Relaxed structures: amorphous Ta39La35Si26 oxide

A learned potential made each cell by melting and quenching, and DFT then relaxed it at 0 K.

A cell of the glass, with its volume free (La11O67Si9Ta13), relaxed in r2SCAN+rVV10:
100
Lattice="11.4247 0 0 0 11.4247 0 0 0 11.4247" pbc="T T T"
O 10.54 7.538 0.138
Ta 3.066 0.793 0.467
O 8.294 8.993 0.459
O 5.583 9.056 0.557
Si 6.966 9.877 0.715
Ta 3.709 8.747 0.78
O 10.096 4.163 0.874
O 1.012 0.263 1.118
O 2.409 4.978 1.317
O 4.078 6.926 1.257
O 9.654 0.043 1.495
La 0.692 3.319 1.63
La 4.839 3.582 1.733
O 8.606 6.638 1.816
O 2.807 1.987 1.984
Ta 10.305 7.584 1.982
O 4.199 11.316 2.046
La 8.608 2.341 2.063
O 7.084 4.326 2.073
O 6.866 10.552 2.201
O 6.202 1.706 2.258
O 2.694 8.848 2.304
O 0.19 6.375 2.505
O 10.899 9.297 2.513
Si 5.748 0.214 2.623
Ta 11.186 11.387 2.591
Si 7.999 5.466 2.735
O 10.84 1.85 2.845
La 2.529 6.7 3.249
O 4.525 5.303 3.388
O 9.195 4.624 3.52
O 1.482 0.378 3.851
Ta 3.351 0.887 3.852
O 7.075 6.242 3.863
O 0.702 4.147 3.96
O 9.722 7.117 4.073
O 5.258 0.206 4.179
O 3.981 2.583 4.17
O 8.043 1.452 4.268
Si 5.557 6.031 4.364
Ta 10.799 5.301 4.469
O 4.926 7.52 4.616
O 10.39 11.218 4.554
O 8.056 9.627 4.864
O 0.705 6.639 5.155
Ta 8.525 0.04 5.33
Ta 8.787 8.012 5.438
La 6.087 2.365 5.464
O 2.65 8.227 5.461
O 3.213 0.479 5.733
O 5.571 5.137 5.745
Si 4.214 8.174 5.94
La 0.693 0.683 6.203
O 10.328 4.891 6.207
O 6.913 0.244 6.313
Ta 0.858 8.201 6.34
O 4.752 9.61 6.319
O 10.318 8.377 6.436
O 7.688 7.045 6.478
O 9.519 0.799 6.848
O 1.021 9.994 6.856
O 7.775 2.891 7.048
Si 4.694 5.464 7.145
O 4.409 7.083 7.132
O 3.316 4.64 7.227
Ta 4.536 11.301 7.266
O 4.911 1.755 7.439
La 0.889 4.949 7.831
Si 8.628 1.792 7.859
La 8.169 5.2 7.951
O 1.247 7.477 7.953
O 1.305 2.601 8.079
O 5.663 4.918 8.299
O 3.077 11.121 8.3
O 5.665 10.657 8.723
O 9.731 2.459 8.799
O 7.776 0.854 8.899
O 0.406 0.363 9.08
O 8.95 7.108 9.092
La 4.121 3.198 9.189
O 10.6 4.887 9.265
La 1.615 9.616 9.341
O 8.205 9.774 9.304
Si 7.066 10.916 9.416
Si 0.94 1.841 9.465
O 10.792 9.469 9.818
O 2.236 4.912 9.854
O 8.012 4.469 10.086
O 2.337 1.698 10.321
Ta 9.326 8.404 10.251
Ta 9.65 3.744 10.492
La 9.901 0.323 10.581
O 0.014 2.478 10.655
O 2.779 7.772 10.734
O 4.621 4.751 11.033
O 6.943 11.1 11.05
Ta 3.124 5.819 11.223
O 3.085 10.379 11.2
O 8.773 2.113 11.257
O 4.55 1.783 11.366

A cell of the glass, with its volume free (La12O64Si8Ta12), relaxed in r2SCAN+rVV10:
96
Lattice="11.1008 0 0 0 11.1008 0 0 0 11.1008" pbc="T T T"
O 10.137 4.185 0.027
Ta 7.031 7.135 0.005
O 5.794 5.252 0.211
O 8.146 8.628 0.222
O 1.989 4.38 0.277
O 4.158 2.931 0.44
Ta 3.987 4.897 0.627
O 8.531 0.355 0.734
O 5.589 0.476 0.66
O 0.16 1.897 0.669
O 3.241 6.729 0.733
La 4.346 9.094 0.842
O 8.355 5.869 0.994
O 3.019 11.079 1.071
Ta 3.985 1.439 1.639
Ta 10.109 5.193 1.743
O 6.243 7.386 1.712
O 7.226 3.119 1.756
La 0.63 9.101 2.031
Ta 8.024 1.457 2.141
O 10.939 6.763 2.223
Ta 0.568 1.986 2.537
O 2.478 2.255 2.479
O 4.31 4.917 2.542
O 0.297 4.008 2.555
O 0.562 0.152 2.77
La 7.805 9.089 2.754
O 9.62 1.951 2.917
O 5.425 9.568 2.866
La 6.886 5.375 2.997
O 2.857 8.954 3.142
O 5.038 1.385 3.255
O 9.158 4.903 3.345
O 9.911 9.388 3.322
O 7.592 0.312 3.507
O 2.075 5.986 4.023
O 4.831 7.122 4.173
Ta 4.309 8.946 4.247
Ta 3.739 5.4 4.389
O 8.073 7.139 4.358
O 0.54 1.951 4.587
La 9.825 0.189 4.814
Si 4.776 0.932 4.813
La 10.948 5.791 4.762
O 3.16 0.904 4.92
O 3.33 3.636 5.003
O 5.742 4.593 4.955
O 5.25 10.546 5.264
O 8.047 9.536 5.451
Ta 2.067 2.356 5.585
Si 8.26 7.96 5.728
O 5.419 1.995 5.888
O 0.34 10.099 5.889
Si 6.065 3.504 6.114
O 1.036 4.097 6.146
O 3.644 8.723 6.122
O 7.67 3.297 6.173
O 1.271 7.524 6.178
O 9.885 7.836 6.245
O 3.612 6.091 6.31
Si 0.186 8.729 6.636
O 10.141 2.609 6.728
Si 2.83 7.463 6.693
O 8.241 0.822 6.825
O 7.23 7.567 6.93
O 10.104 5.306 7.096
Si 8.583 2.361 7.191
O 2.252 1.824 7.326
Si 10.95 3.934 7.26
La 6.817 10.22 7.372
O 5.487 4.058 7.536
La 5.505 6.34 8.131
O 0.338 8.801 8.227
O 3.012 7.499 8.305
O 8.512 2.903 8.675
O 0.449 3.81 8.749
O 8.711 9.166 8.728
La 3.911 2.639 8.823
La 9.746 7.025 8.758
O 4.598 0.268 9.213
O 10.176 0.43 9.283
O 7.601 6.101 9.486
La 1.23 10.748 9.544
O 3.675 5.347 9.697
O 7.16 10.959 9.661
O 6.054 2.279 9.841
O 1.964 1.923 9.973
O 0.62 6.514 10.023
Si 5.864 0.705 10.15
Ta 2.374 6.954 10.066
O 5.569 7.872 10.097
Ta 9.092 10.349 10.186
La 7.709 3.819 10.492
Ta 0.76 3.273 10.561
O 2.326 8.783 10.613
O 10.687 9.645 11.003

A cell of the glass, with its volume free (La11O67Si9Ta13), relaxed in r2SCAN+rVV10:
100
Lattice="11.421 0 0 0 11.421 0 0 0 11.421" pbc="T T T"
O 0.333 3.674 0.275
Si 9.31 8.881 0.284
O 8.606 10.368 0.324
O 0.892 7.028 0.398
Ta 4.387 8.636 0.565
O 5.309 0.913 0.658
La 7.218 6.276 0.762
O 3.301 10.309 0.859
O 9.335 4.848 1.029
Ta 9.77 0.186 1.383
O 9.493 8.343 1.817
O 5.521 9.538 1.781
O 3.46 7.586 1.978
O 11.251 10.797 1.98
O 9.184 1.874 2.14
Ta 4.681 11.323 2.088
O 3.415 4.932 2.195
La 1.397 4.021 2.334
La 0.631 8.285 2.327
Si 9.742 5.221 2.592
O 11.131 5.984 2.71
Si 4.075 6.263 2.745
O 5.707 6.266 2.821
O 8.555 10.879 2.795
O 3.12 0.746 2.913
O 8.33 5.873 3.104
O 9.998 3.85 3.495
O 5.67 0.032 3.623
Si 9.084 2.432 3.65
O 7.165 8.367 3.71
Ta 8.853 9.306 3.655
O 1.112 2.199 3.83
O 10.643 9.228 4.16
Si 2.316 1.205 4.262
O 7.665 2.869 4.276
O 3.567 6.519 4.311
Ta 7.08 6.579 4.495
O 1.132 7.633 4.615
O 1.49 4.731 4.722
O 9.877 1.596 4.772
O 1.747 11.277 5.069
O 3.277 1.986 5.336
O 8.486 10.134 5.346
O 6.355 4.999 5.416
O 3.571 9.065 5.414
Si 4.033 7.512 5.495
La 6.123 10.083 5.474
O 8.472 6.935 5.612
O 5.628 7.517 5.623
Ta 1.537 6.281 5.707
La 11.187 3.447 5.751
La 10.674 11.021 5.757
Ta 7.221 3.512 6.094
O 6.062 1.972 6.313
O 4.35 11.287 6.397
O 8.966 4.005 6.514
O 3.17 6.853 6.738
Ta 2.667 10.366 6.67
O 0.064 5.821 6.754
O 0.292 1.557 6.873
Ta 4.291 1.752 7
O 0.793 9.972 7.285
O 3.583 3.435 7.621
O 6.252 9.343 7.708
O 2.524 0.693 7.785
La 9.402 6.609 7.821
O 6.729 3.812 8.061
O 3.273 9.537 8.22
O 9.733 8.996 8.295
O 7.076 6.483 8.511
O 10.369 0.163 8.723
Ta 0.738 1.286 8.659
La 4.768 7.79 8.741
O 4.963 1.233 8.785
Si 6.388 5.106 8.992
O 4.756 5.348 8.955
Ta 11.331 9.585 9.114
O 10.593 2.539 9.229
O 0.79 7.894 9.215
O 8 0.78 9.374
O 1.759 2.711 9.372
Ta 3.173 4.122 9.38
La 7.51 9.919 9.369
O 10.107 5.376 9.667
O 1.148 11.076 9.729
Si 9.491 1.348 9.773
O 2.153 5.698 9.802
La 3.547 11.218 10.038
La 6.346 2.303 10.427
Si 1.655 7.142 10.43
O 5.223 9.612 10.374
O 6.798 4.687 10.519
O 2.973 8.109 10.58
O 8.73 2.69 10.696
O 4.098 3.324 10.689
Ta 10.171 3.983 10.839
O 8.328 7.948 10.844
O 10.711 9.234 10.932
O 10.313 0.848 11.126
O 5.396 7.183 11.278

A cell of the glass, with its volume free (La11O65Si8Ta13), relaxed in r2SCAN+rVV10:
97
Lattice="11.1241 0 0 0 11.1241 0 0 0 11.1241" pbc="T T T"
O 8.416 3.145 0.101
La 1.436 6.912 0.074
Si 2.46 0.474 0.2
O 4.271 3.745 0.393
O 5.477 7.516 0.497
O 3.868 1.136 0.607
La 6.528 4.858 0.633
O 8.569 6.129 0.885
Ta 7.965 1.563 1.148
La 10.265 4.101 1.09
O 6.098 2.162 1.214
O 10.059 1.141 1.284
Si 4.493 2.458 1.325
O 1.685 10.899 1.435
O 3.13 7.444 1.695
Si 4.737 7.123 1.904
Ta 9.211 7.844 1.87
O 7.552 8.711 1.89
O 11.074 6.558 2.106
O 10.163 9.461 2.171
O 1.17 2.664 2.262
O 5.232 5.656 2.325
O 7.609 0.156 2.537
O 8.443 3.013 2.509
Ta 0.391 1.077 2.567
O 4.733 10.685 2.739
O 3.903 2.678 2.773
Ta 6.328 9.832 3.044
O 2.103 5.145 3.069
O 5.16 8.166 3.121
La 2.822 9.263 3.236
O 10.524 4.379 3.559
O 8.954 7.276 3.67
O 10.262 1.627 3.916
Ta 0.594 5.974 3.877
O 0.978 10.866 3.908
Ta 2.837 3.614 4.058
Ta 9.066 3.287 4.301
O 1.102 7.684 4.437
La 9.325 10.457 4.354
O 8.064 4.951 4.544
O 2.105 2 4.813
O 6.952 9.81 4.788
O 7.534 2.11 4.881
O 4.264 4.042 5.027
Si 8.73 6.384 5.001
O 3.201 10.257 5.287
O 1.628 4.735 5.494
O 10.275 6.109 5.536
Ta 1.9 0.314 5.655
O 9.431 8.934 5.9
O 3.407 6.654 5.966
O 7.649 6.935 6.044
La 5.521 5.777 6.054
O 9.508 3.131 6.173
O 0.148 10.824 6.35
Si 2.466 5.585 6.703
O 8.911 0.494 6.782
Ta 7.66 2.024 6.756
La 0.31 8.189 6.804
O 6.818 3.876 7.187
O 2.398 1.026 7.335
La 7.576 8.942 7.271
O 6.307 0.963 7.446
O 1.24 6.165 7.598
Si 10.232 11.118 7.59
O 3.527 4.735 7.678
La 10.397 4.726 7.695
O 5.652 7.458 7.793
O 2.025 9.448 7.809
O 1.023 3.455 8.319
O 9.733 7.068 8.271
O 8.431 2.626 8.536
O 9.749 9.842 8.459
O 11.011 0.911 8.674
Ta 1.675 1.882 8.827
Si 7.3 3.776 8.781
O 3.489 2.406 9.288
O 8.003 5.127 9.313
Si 2.403 9.324 9.334
O 5.707 9.685 9.324
La 5.552 0.799 9.618
O 6.007 3.313 9.627
Ta 3.906 4.345 9.577
Ta 5.418 7.838 9.631
O 7.439 7.737 9.748
O 3.421 8.111 9.747
O 5.167 5.749 9.795
Ta 9.043 6.717 9.971
O 2.991 10.753 10.005
O 2.397 5.085 10.263
O 10.585 5.467 10.305
O 1.08 9.064 10.258
O 1.338 1.492 10.739
La 10.227 10.428 10.739
O 7.878 0.403 10.797
O 9.889 8.098 11.078

A cell of the glass, with its volume free (La12O66Si9Ta12), relaxed in r2SCAN+rVV10:
99
Lattice="11.3695 0 0 0 11.3695 0 0 0 11.3695" pbc="T T T"
O 3.112 2.078 0.023
O 2.248 5.277 0.011
Ta 9.946 0.144 0.145
Si 3.282 6.544 0.086
La 1.689 10.131 0.2
O 4.118 9.999 0.396
O 6.277 0.198 0.509
Ta 0.362 4.99 0.483
O 7.984 5.189 0.683
O 2.546 7.786 0.889
O 4.621 6.315 1.012
O 8.966 10.152 1.068
O 10.301 4.146 1.524
O 0.086 8.84 1.605
La 5.765 4.411 1.719
Ta 2.961 2.184 1.789
O 10.221 0.823 2.034
O 1.093 2.964 2.01
Si 8.959 4.827 1.971
Si 5.933 0.454 2.116
La 4.668 8.507 2.241
O 1.935 0.53 2.338
O 4.469 1.11 2.272
O 0.857 5.94 2.277
O 6.912 1.698 2.472
O 3.695 3.787 2.488
O 9.055 6.293 2.657
O 8.057 3.834 2.848
Ta 1.211 7.774 2.752
O 6.041 10.428 2.868
O 2.388 9.515 2.961
Ta 0.16 1.667 3.132
La 9.854 9.732 3.353
O 6.415 6.008 3.479
O 7.868 8.257 3.742
Si 2.012 10.906 3.703
Si 7.896 6.662 3.776
O 2.845 7.05 3.811
Ta 8.283 2.002 3.861
O 0.408 11.217 4.038
O 10.184 2.478 4.124
O 8.364 0.176 4.153
La 1.836 4.723 4.213
O 0.131 8.142 4.167
O 1.703 2.258 4.353
O 4.752 8.78 4.544
O 2.895 11.297 4.983
O 11.131 5.154 5.096
O 8.419 5.881 5.14
La 6.809 9.886 5.198
O 7.399 2.636 5.286
O 4.036 5.311 5.359
Ta 4.13 7.223 5.44
O 4.621 2.343 5.642
O 9.217 9.608 5.782
La 6.232 4.565 5.85
Ta 2.631 1.84 6.045
Si 9.868 5.577 5.969
O 5.842 7.156 6.359
O 6.182 0.184 6.474
O 2.25 3.581 6.607
Si 5.301 1.428 6.844
O 10.128 6.978 6.756
O 3.029 7.602 6.88
O 1.455 0.904 7.116
O 9.333 4.502 7.082
Ta 10.06 8.787 7.205
O 3.88 0.998 7.543
La 2.585 10.113 7.484
O 0.413 9.331 7.572
O 6.058 2.543 7.832
O 5.29 5.062 7.993
La 2.51 5.465 8.118
O 10.815 2.292 8.333
O 0.336 5.174 8.293
O 8.909 8.88 8.64
Ta 10.327 3.965 8.707
La 5.871 7.265 8.816
O 4.71 9.362 8.78
Ta 5.307 3.6 9.222
O 3.501 3.523 9.271
La 1.536 1.755 9.445
O 6.316 0.234 9.469
O 2.32 10.909 9.582
O 8.015 6.584 9.741
O 8.648 4.004 9.764
O 3.691 6.822 9.901
Ta 5.344 10.145 10.344
O 6.136 4.996 10.39
Si 7.785 5.17 10.433
O 0.112 3.735 10.451
O 10.609 10.107 10.462
Si 6.913 1.142 10.67
O 8.525 1.181 10.728
O 6.159 2.567 10.747
O 6.516 8.804 10.765
La 9.256 8.296 10.918
O 10.808 6.383 11.172
O 0.362 0.831 11.322

A cell of the glass, with its volume free (La11O65Si8Ta13), relaxed in r2SCAN+rVV10:
97
Lattice="10.9777 0 0 0 10.9777 0 0 0 10.9777" pbc="T T T"
La 5.091 1.402 0.075
Ta 2.917 4.538 0.066
Si 3.686 7.825 0.268
O 2.737 2.378 0.515
Ta 10.383 4.138 0.505
O 2.278 8.654 0.522
O 8.342 3.889 0.706
O 1.214 4.482 0.818
Si 7.485 10.384 0.898
O 9.092 10.508 0.904
Si 1.534 1.374 0.95
O 0.043 2.085 0.969
O 3.912 10.759 1.216
O 7.081 8.822 1.28
La 9.865 7.897 1.412
O 6.402 4.943 1.626
O 6.716 0.561 1.694
O 4.214 7.657 1.789
O 3.33 5.184 2.014
O 5.033 2.675 2.222
O 1.627 0.633 2.399
O 10.117 4.219 2.427
O 1.016 6.853 2.443
O 8.337 6.417 2.604
Ta 4.933 4.416 2.797
Ta 8.129 4.476 2.789
Ta 3.418 10.577 2.951
Ta 2.693 7.032 3.058
O 8.263 2.549 3.162
O 10.13 9.252 3.233
La 6.293 8.095 3.359
La 10.6 1.929 3.466
O 2.652 8.917 3.543
O 5.165 10.161 3.634
O 3.669 1.284 3.844
O 4.802 6.35 3.812
La 6.236 1.452 3.981
O 6.496 4.35 4.024
O 1.428 3.458 4.112
O 4.105 4.086 4.629
O 8.987 4.761 4.679
O 2.356 6.538 4.843
Si 10.013 8.832 4.755
O 9.828 7.193 4.923
Ta 2.856 2.492 5.108
O 1.4 1.162 5.248
O 7.114 6.662 5.229
La 0.498 5.199 5.327
Si 8.626 6.166 5.427
O 8.665 9.446 5.419
O 9.995 0.721 5.564
Ta 5.337 5.677 5.629
O 0.424 9.207 5.602
O 7.655 1.651 5.831
O 5.159 7.895 5.962
O 4.322 2.007 6.247
O 6.587 10.266 6.515
Ta 0.543 10.933 6.516
Ta 8.371 0.111 6.619
O 6.209 4.378 6.685
O 2.181 3.406 6.784
La 2.632 7.764 6.829
O 2.444 10.49 6.859
O 10.562 3.62 6.958
O 4.033 5.74 6.963
O 8.951 5.877 6.962
Si 5.811 8.951 7.028
O 0.892 6.51 7.374
La 8.201 3.486 7.548
O 10.047 10.235 7.656
O 4.503 9.496 7.809
La 4.405 3.422 7.989
O 0.757 1.234 8.116
O 8.427 1.131 8.248
Ta 0.842 3.103 8.203
O 6.725 8.233 8.179
Si 3.368 10.576 8.214
La 9.967 6.913 8.759
O 3.854 0.941 8.922
O 2.396 9.545 9.084
O 2.25 4.027 9.282
O 8.176 5.123 9.343
O 6.543 3.096 9.4
O 10.511 3.263 9.648
La 9.861 0.325 9.876
Ta 6.687 8.276 10.1
O 8.534 8.022 10.237
O 0.028 9.004 10.178
O 6.933 10.381 10.305
O 6.221 6.452 10.439
O 4.752 8.628 10.373
Si 1.505 9.563 10.428
Ta 6.869 4.619 10.558
O 3.192 6.397 10.584
O 4.741 4.008 10.722
O 1.325 0.17 10.807
O 10.258 5.908 10.91
